Relaxed structures: Pm-3m NdCd(110) on Fm-3m Cu(111)

4 cells of NdCd(110) on 15 of Cu(111), with [1-11] along [2-31]; the film is strained by +1.1% and −1.0% in the plane and +0.0% along its normal. The learned potential PET-MAD placed the film on the substrate, for up to three pairs of terminations. DFT then relaxed up to 6 Å on each side of the interface, with the rest of the substrate held and the rest of the film rigid, and the same atoms of each slab alone.

The interface (20 Cd, 90 Cu and 20 Nd atoms), relaxed in r2SCAN+rVV10:
130
Lattice="-1.262 6.5574 0 -12.6197 0 0 0 0 38.4" pbc="T T F"
Cu -11.357 0.724 7.25
Cu -8.833 0.724 7.25
Cu -6.309 0.724 7.25
Cu -3.785 0.724 7.25
Cu -1.261 0.724 7.25
Cu -12.619 2.909 7.25
Cu -10.095 2.909 7.25
Cu -7.571 2.909 7.25
Cu -5.047 2.909 7.25
Cu -2.523 2.909 7.25
Cu -11.357 5.095 7.25
Cu -8.833 5.095 7.25
Cu -6.309 5.095 7.25
Cu -3.785 5.095 7.25
Cu -1.261 5.095 7.25
Cu -12.62 1.452 9.277
Cu -10.096 1.452 9.277
Cu -7.572 1.452 9.277
Cu -5.048 1.452 9.277
Cu -2.524 1.452 9.277
Cu -11.358 3.638 9.277
Cu -8.834 3.638 9.277
Cu -6.31 3.638 9.277
Cu -3.786 3.638 9.277
Cu -1.262 3.638 9.277
Cu -12.62 5.824 9.277
Cu -10.096 5.824 9.277
Cu -7.572 5.824 9.277
Cu -5.048 5.824 9.277
Cu -2.524 5.824 9.277
Cu -12.615 0.002 11.31
Cu -10.091 0.002 11.31
Cu -7.567 0.002 11.31
Cu -5.043 0.002 11.31
Cu -2.519 0.002 11.31
Cu -11.353 2.188 11.31
Cu -8.829 2.188 11.31
Cu -6.305 2.188 11.31
Cu -3.781 2.188 11.31
Cu -1.257 2.188 11.31
Cu -12.615 4.374 11.31
Cu -10.091 4.374 11.31
Cu -7.567 4.374 11.31
Cu -5.043 4.374 11.31
Cu -2.519 4.374 11.31
Cu -11.36 0.733 13.358
Cu -8.814 0.734 13.354
Cu -6.295 0.732 13.369
Cu -3.774 0.736 13.368
Cu -1.264 0.746 13.374
Cu -12.6 2.92 13.358
Cu -10.089 2.924 13.364
Cu -7.561 2.922 13.374
Cu -5.05 2.929 13.367
Cu -2.519 2.917 13.367
Cu -11.355 5.115 13.375
Cu -8.833 5.111 13.358
Cu -6.298 5.102 13.365
Cu -3.767 5.104 13.363
Cu -1.253 5.109 13.368
Cu -10.088 1.432 15.353
Cu -7.546 1.441 15.424
Cu -12.632 1.456 15.428
Cu -5.035 1.491 15.401
Cu -3.806 3.623 15.412
Cu -1.233 3.628 15.375
Cu -11.356 3.66 15.431
Cu -8.831 3.666 15.401
Cu -12.631 5.845 15.445
Cu -10.095 5.832 15.444
Cu -7.584 5.795 15.392
Cu -5.013 5.81 15.393
Cu -2.516 5.866 15.416
Cu -2.543 1.47 15.48
Cu -6.322 3.648 15.483
Cu -8.848 2.207 17.334
Cu -2.5 4.354 17.286
Cu -6.298 6.552 17.268
Cu -11.307 2.138 17.384
Cu -10.041 0.013 17.51
Cu -6.308 2.132 17.539
Cu -1.229 2.233 17.524
Cu -10.12 4.344 17.515
Cu -12.646 4.421 17.521
Cu -8.781 6.507 17.545
Cu -0.028 0.032 17.599
Cu -7.54 4.332 17.637
Cu -5.014 4.387 17.555
Cu -3.796 6.548 17.562
Cu -3.784 2.189 17.675
Cd -2.134 1.401 19.908
Nd -8.374 1.577 19.947
Cd -5.487 3.096 19.912
Nd -2.68 4.718 19.936
Cd -9.107 4.871 19.904
Cd -12.411 6.247 19.894
Nd -6.208 6.349 19.93
Nd -11.88 2.975 19.959
Nd -0.33 0.614 22.611
Nd -3.805 2.273 22.619
Nd -7.286 3.939 22.61
Nd -10.752 5.566 22.623
Cd -6.66 0.655 22.671
Cd -10.12 2.287 22.716
Cd -0.953 3.903 22.686
Cd -4.438 5.556 22.662
Nd -8.386 1.453 25.317
Cd -2.076 1.453 25.317
Nd -11.856 3.093 25.317
Cd -5.546 3.093 25.317
Cd -9.017 4.732 25.317
Nd -2.707 4.732 25.317
Cd -12.487 6.372 25.317
Nd -6.177 6.372 25.317
Nd -0.338 0.634 28.012
Nd -3.809 2.274 28.012
Nd -7.279 3.913 28.012
Nd -10.749 5.553 28.012
Cd -6.647 0.636 28.327
Cd -10.118 2.275 28.327
Cd -0.969 3.915 28.327
Cd -4.439 5.554 28.327
Cd -2.073 1.452 30.707
Cd -5.543 3.092 30.707
Cd -9.014 4.731 30.707
Cd -12.484 6.37 30.707
Nd -8.385 1.452 31.003
Nd -11.856 3.091 31.003
Nd -2.706 4.73 31.003
Nd -6.177 6.37 31.003

The strained slab of Pm-3m NdCd(110) alone (20 Cd and 20 Nd atoms), relaxed in r2SCAN+rVV10:
40
Lattice="-1.262 6.5574 0 -12.6197 0 0 0 0 25.6" pbc="T T F"
Nd -8.359 1.495 7.45
Nd -11.836 3.119 7.461
Nd -2.68 4.774 7.45
Nd -6.156 6.395 7.461
Cd -2.065 1.494 7.552
Cd -5.509 3.118 7.556
Cd -9.006 4.773 7.553
Cd -12.45 6.398 7.556
Cd -6.642 0.673 10.074
Cd -10.084 2.295 10.076
Cd -0.964 3.953 10.075
Cd -4.404 5.572 10.077
Nd -0.314 0.677 10.162
Nd -3.792 2.291 10.17
Nd -7.254 3.954 10.163
Nd -10.733 5.571 10.17
Nd -8.364 1.484 12.812
Cd -2.054 1.484 12.812
Nd -11.834 3.123 12.812
Cd -5.524 3.123 12.812
Cd -8.994 4.763 12.812
Nd -2.685 4.763 12.812
Cd -12.465 6.402 12.812
Nd -6.155 6.402 12.812
Nd -0.316 0.665 15.507
Nd -3.786 2.304 15.507
Nd -7.257 3.944 15.507
Nd -10.727 5.583 15.507
Cd -6.625 0.666 15.822
Cd -10.095 2.306 15.822
Cd -0.946 3.945 15.822
Cd -4.417 5.585 15.822
Cd -2.051 1.483 18.202
Cd -5.521 3.122 18.202
Cd -8.992 4.761 18.202
Cd -12.462 6.401 18.202
Nd -8.363 1.482 18.498
Nd -11.833 3.121 18.498
Nd -2.684 4.761 18.498
Nd -6.154 6.4 18.498
